Relaxed crystal structures

Na2(N3)(OCN) (R3m), relaxed in r2SCAN:
{"group": "R3m", "cell": {"a": 3.592, "c": 30.322}, "sites": [["Na", "3a", 0, 0, 0], ["Na", "3a", 0, 0, 0.4985], ["N", "3a", 0, 0, 0.2083], ["N", "3a", 0, 0, 0.2471], ["N", "3a", 0, 0, 0.2856], ["N", "3a", 0, 0, 0.7101], ["C", "3a", 0, 0, 0.7491], ["O", "3a", 0, 0, 0.7894]]}

La(CN2)F (P63/mmc), relaxed in r2SCAN:
{"group": "P6_3/mmc", "cell": {"a": 4.053, "c": 10.893}, "sites": [["La", "2c", "1/3", "2/3", 0.25], ["F", "2d", "1/3", "2/3", 0.75], ["C", "2a", 0, 0, 0], ["N", "4e", 0, 0, 0.1129]]}

CaCN2 (R-3m), relaxed in PBEsol:
{"group": "R-3m", "cell": {"a": 3.659, "c": 14.757}, "sites": [["Ca", "3a", 0, 0, 0], ["C", "3b", 0, 0, 0.5], ["N", "6c", 0, 0, 0.4164]]}

NaY(CN2)2 (R-3m), relaxed in PBEsol:
{"group": "R-3m", "cell": {"a": 3.614, "c": 30.044}, "sites": [["Y", "3a", 0, 0, 0], ["Na", "3b", 0, 0, 0.5], ["N", "6c", 0, 0, 0.2957], ["C", "6c", 0, 0, 0.2526], ["N", "6c", 0, 0, 0.2131]]}

CaCN2 (P63/mmc), relaxed in PBEsol:
{"group": "P6_3/mmc", "cell": {"a": 3.66, "c": 9.843}, "sites": [["Ca", "2a", 0, 0, 0], ["C", "2c", "1/3", "2/3", 0.25], ["N", "4f", "1/3", "2/3", 0.1247]]}
